Relaxed structures: R-3m KLuS2(10-14) on I-42d CuInSe2(110)

3 cells of KLuS2(10-14) on 2 of CuInSe2(110), with [20-2-1] along [1-10]; the film is strained by −1.5% and −4.3% in the plane and +1.4% along its normal. The learned potential PET-MAD placed the film on the substrate, for up to three pairs of terminations. DFT then relaxed up to 6 Å on each side of the interface, with the rest of the substrate held and the rest of the film rigid, and the same atoms of each slab alone.

The interface (22 Cu, 22 In, 21 K, 21 Lu, 42 S and 44 Se atoms), relaxed in r2SCAN+rVV10:
172
Lattice="4.7131 6.689 0 -9.4933 6.689 0 0 0 56" pbc="T T F"
Se -6.941 7.616 7.385
Se 0.162 7.616 7.385
Se -2.388 4.078 7.551
Se -4.778 10.767 7.551
In -9.012 6.515 8.256
In -1.908 6.515 8.256
Cu -6.826 9.763 8.273
Cu 0.277 9.763 8.273
Cu -6.184 6.815 9.494
Cu 0.919 6.815 9.494
Se -5.91 4.343 9.597
Se 1.193 4.343 9.597
In -1.187 3.265 9.698
In -3.577 9.954 9.698
Se -3.761 7.378 9.829
Se 3.342 7.378 9.829
Se -7.209 7.451 11.597
Se -0.106 7.451 11.597
In -4.744 3.377 11.721
In 2.359 3.377 11.721
Cu -2.399 6.683 11.704
Cu 4.705 6.683 11.704
Se -2.302 4.273 11.855
Se -4.692 10.962 11.855
Se -1.115 0.937 13.645
Se -3.506 7.626 13.645
Cu -1.195 3.345 13.769
In -5.942 6.689 13.769
In 1.161 6.689 13.769
Cu -3.585 10.034 13.769
Se 1.099 4.08 13.893
Se -1.291 10.769 13.893
Se -2.453 4.08 15.691
Se -4.843 10.769 15.691
In 0 0 15.815
Cu -4.747 3.344 15.815
Cu 2.357 3.344 15.815
In -2.39 6.689 15.815
Se -7.057 7.626 15.938
Se 0.046 7.626 15.938
Se -5.862 4.282 17.737
Se 1.241 4.282 17.737
In -1.195 3.345 17.86
Cu -5.942 6.689 17.86
Cu 1.161 6.689 17.86
In -3.585 10.034 17.86
Se -3.648 7.424 17.984
Se 3.455 7.424 17.984
Se -7.199 7.424 19.782
Se -0.096 7.424 19.782
Cu 0 0 19.906
In -4.747 3.344 19.906
In 2.357 3.344 19.906
Cu -2.39 6.689 19.906
Se -2.31 4.282 20.029
Se -4.701 10.971 20.029
Se -1.115 0.937 21.828
Se -3.506 7.626 21.828
Cu -1.195 3.345 21.952
In -5.942 6.689 21.952
In 1.161 6.689 21.952
Cu -3.585 10.034 21.952
Se 1.099 4.08 22.075
Se -1.291 10.769 22.075
Se -2.602 4.175 23.74
In -9.404 6.632 23.932
Cu -7.057 9.926 23.908
Se -4.785 10.706 23.911
Se -0.064 7.734 24.021
In -2.479 6.757 24.09
Cu -4.88 3.47 24.159
Se -6.963 7.545 24.167
Se 1.189 4.23 25.706
Cu 1.09 6.584 25.715
In -1.233 3.341 25.753
Se 3.313 7.458 25.885
Se -5.878 4.283 26.212
Cu -5.851 6.736 26.196
In -3.612 10.02 26.163
Se -3.541 7.424 26.45
Cu -9.298 6.711 27.377
Se -2.274 4.241 27.922
Se 0.269 7.093 27.885
In 2.132 3.401 27.979
Se -7.251 7.534 27.965
In 0.241 9.598 28.022
Se -4.973 11.195 28.067
Cu -2.045 6.661 28.347
K -5.076 5.939 29.802
S 1.252 4.298 30.23
S -2.116 6.582 30.645
Lu 0.546 6.884 30.674
S -5.194 8.778 30.832
S -0.039 9.541 30.764
K -1.718 3.519 30.858
K -8.12 7.959 30.907
Lu -5.62 11.31 30.919
S 3.161 7.191 31.036
Lu -2.696 9.082 31.06
S -3.038 11.676 31.144
S 0.502 6.849 33.391
S -2.588 9.052 33.623
S -5.793 11.285 33.563
K 0.797 3.838 33.698
K -2.408 6.054 33.697
Lu 3.129 7.164 33.71
K -5.525 8.262 33.799
Lu 0.008 9.435 33.771
Lu -3.152 11.668 33.774
S -2.111 3.068 33.962
S -5.263 5.283 33.993
S -8.46 7.544 33.991
S 3.097 7.093 36.443
S -0.068 9.322 36.443
S -3.232 11.552 36.443
Lu -2.168 2.994 36.667
Lu -5.333 5.224 36.667
K 0.188 6.338 36.668
Lu -8.497 7.454 36.667
K -2.976 8.568 36.668
K -6.14 10.798 36.668
S 0.443 3.355 36.892
S -2.721 5.585 36.892
S -5.886 7.814 36.892
S -2.205 2.929 39.366
S -5.369 5.159 39.366
S -8.534 7.388 39.366
Lu 0.408 3.29 39.59
Lu -2.757 5.52 39.59
K 2.765 6.634 39.592
Lu -5.921 7.75 39.59
K -0.4 8.864 39.592
K -3.564 11.094 39.592
S -0.145 5.88 39.815
S -3.31 8.11 39.815
S -6.474 10.34 39.815
S 0.371 3.225 42.29
S -2.793 5.455 42.29
S -5.958 7.684 42.29
K -2.537 2.471 42.515
K -5.701 4.7 42.515
Lu -0.181 5.816 42.513
K -8.866 6.93 42.515
Lu -3.345 8.045 42.513
Lu -6.509 10.275 42.513
S 2.431 6.176 42.739
S -0.733 8.406 42.739
S -3.898 10.636 42.739
S -0.231 5.753 45.232
S -3.396 7.982 45.232
S -6.56 10.212 45.232
Lu 2.376 6.092 45.441
Lu -0.788 8.322 45.441
Lu -3.953 10.551 45.441
S -2.855 2.03 45.541
K 0.057 2.799 45.476
S -6.019 4.259 45.541
K -3.108 5.028 45.476
S -9.184 6.489 45.541
K -6.272 7.258 45.476
Lu -2.827 2.072 48.123
Lu -5.991 4.302 48.123
S 2.4 6.13 48.14
Lu -9.156 6.531 48.123
S -0.764 8.36 48.14
S -3.928 10.589 48.14
S -0.288 2.314 48.596
S -3.452 4.544 48.596
K -0.512 5.353 48.637
S -6.617 6.773 48.596
K -3.677 7.583 48.637
K -6.841 9.813 48.637

The strained slab of R-3m KLuS2(10-14) alone (21 K, 21 Lu and 42 S atoms), relaxed in r2SCAN+rVV10:
84
Lattice="4.7131 6.689 0 -9.4933 6.689 0 0 0 32" pbc="T T F"
K -1.819 3.483 6.943
K -4.985 5.714 6.931
K -8.148 7.943 6.944
S 1.128 4.307 6.992
S -2.037 6.536 6.99
S -5.201 8.766 6.99
Lu 0.502 6.779 7.48
S 3.141 7.164 7.463
Lu -2.663 9.008 7.48
S -0.023 9.395 7.463
Lu -5.827 11.238 7.48
S -3.187 11.623 7.464
S 0.521 6.806 10.045
S -2.644 9.034 10.046
S -5.808 11.264 10.046
K 0.767 3.795 10.132
K -2.396 6.023 10.131
K -5.563 8.255 10.134
Lu 3.162 7.193 10.165
Lu -0.002 9.424 10.165
Lu -3.166 11.653 10.165
S -2.117 3.061 10.372
S -5.282 5.291 10.372
S -8.446 7.52 10.371
S 3.104 7.101 12.861
S -0.06 9.331 12.861
S -3.225 11.561 12.861
Lu -2.161 3.003 13.084
Lu -5.325 5.233 13.084
K 0.196 6.347 13.086
Lu -8.49 7.462 13.084
K -2.968 8.577 13.086
K -6.133 10.807 13.086
S 0.451 3.364 13.309
S -2.714 5.593 13.309
S -5.878 7.823 13.309
S -2.197 2.938 15.784
S -5.362 5.168 15.784
S -8.526 7.397 15.784
Lu 0.415 3.299 16.008
Lu -2.749 5.529 16.008
K 2.772 6.643 16.009
Lu -5.913 7.758 16.008
K -0.392 8.873 16.009
K -3.557 11.102 16.009
S -0.138 5.889 16.233
S -3.302 8.119 16.233
S -6.466 10.349 16.233
S 0.379 3.234 18.707
S -2.785 5.463 18.707
S -5.95 7.693 18.707
K -2.529 2.479 18.932
K -5.693 4.709 18.932
Lu -0.173 5.824 18.931
K -8.858 6.939 18.932
Lu -3.337 8.054 18.931
Lu -6.502 10.284 18.931
S 2.439 6.185 19.156
S -0.726 8.415 19.156
S -3.89 10.644 19.156
S -0.224 5.761 21.65
S -3.388 7.991 21.65
S -6.552 10.221 21.65
K 0.064 2.807 21.893
K -3.1 5.037 21.893
Lu 2.384 6.101 21.859
K -6.265 7.267 21.893
Lu -0.781 8.33 21.859
Lu -3.945 10.56 21.859
S -2.847 2.038 21.958
S -6.011 4.268 21.958
S -9.176 6.498 21.958
Lu -2.819 2.081 24.54
Lu -5.983 4.311 24.54
Lu -9.148 6.54 24.54
S 2.408 6.139 24.557
S -0.756 8.368 24.557
S -3.921 10.598 24.557
S -0.28 2.323 25.013
S -3.444 4.553 25.013
S -6.609 6.782 25.013
K -0.505 5.362 25.055
K -3.669 7.592 25.055
K -6.833 9.822 25.055
